Relaxed crystal structures

TiO(SeO3) (Pc), relaxed in r2SCAN+rVV10:
{"group": "Pc", "cell": {"a": 5.591, "b": 4.823, "c": 6.205, "beta": 112.35}, "sites": [["Ti", "2a", 0.99, 0.1833, 0.007], ["Se", "2a", 0.421, 0.7042, 0.0894], ["O", "2a", 0.1599, 0.5334, 0.122], ["O", "2a", 0.9171, 0.9653, 0.738], ["O", "2a", 0.3461, 0.0351, 0.1333], ["O", "2a", 0.6576, 0.3679, 0.8535]]}

SnO(SeO3) (Pc), relaxed in r2SCAN+rVV10:
{"group": "Pc", "cell": {"a": 5.476, "b": 4.94, "c": 5.777, "beta": 104.66}, "sites": [["Sn", "2a", 0.99, 0.216, 0.007], ["Se", "2a", 0.4046, 0.7297, 0.1233], ["O", "2a", 0.1401, 0.5797, 0.2188], ["O", "2a", 0.9062, 0.8944, 0.8034], ["O", "2a", 0.3565, 0.0618, 0.1692], ["O", "2a", 0.6323, 0.3651, 0.8691]]}

PbSeO3 (R3m), relaxed in r2SCAN+rVV10:
{"group": "R3m", "cell": {"a": 5.737, "c": 8.625}, "sites": [["Pb", "3a", 0, 0, 0], ["Se", "3a", 0, 0, 0.5727], ["O", "9b", 0.1538, 0.8462, 0.4815]]}

Hf2O3Se (P21), relaxed in r2SCAN+rVV10:
{"group": "P2_1", "cell": {"a": 6.163, "b": 5.19, "c": 5.525, "beta": 85.88}, "sites": [["Hf", "2a", 0.0813, 0.065, 0.7671], ["Hf", "2a", 0.3718, 0.8591, 0.2962], ["Se", "2a", 0.3321, 0.3312, 0.0944], ["O", "2a", 0.6174, 0.6247, 0.4243], ["O", "2a", 0.8704, 0.3231, 0.9551], ["O", "2a", 0.103, 0.7578, 0.5068]]}

Ti(SeO3)2 (P21/c), relaxed in r2SCAN+rVV10:
{"group": "P2_1/n", "cell": {"a": 5.094, "b": 6.251, "c": 7.976, "beta": 88.35}, "sites": [["Ti", "2b", 0.5, 0, 0], ["Se", "4e", 0.9805, 0.0257, 0.2612], ["O", "4e", 0.2961, 0.0855, 0.2019], ["O", "4e", 0.8113, 0.1265, 0.0954], ["O", "4e", 0.9166, 0.2227, 0.4041]]}

PoO(SeO3) (Pmc21), relaxed in r2SCAN+rVV10:
{"group": "Pmc2_1", "cell": {"a": 5.287, "b": 4.381, "c": 7.298}, "sites": [["Po", "2a", 0, 0.1376, 0], ["Se", "2b", 0.5, 0.2972, 0.4297], ["O", "2a", 0, 0.2236, 0.2716], ["O", "2b", 0.5, 0.3259, 0.9673], ["O", "4c", 0.2572, 0.2055, 0.5828]]}
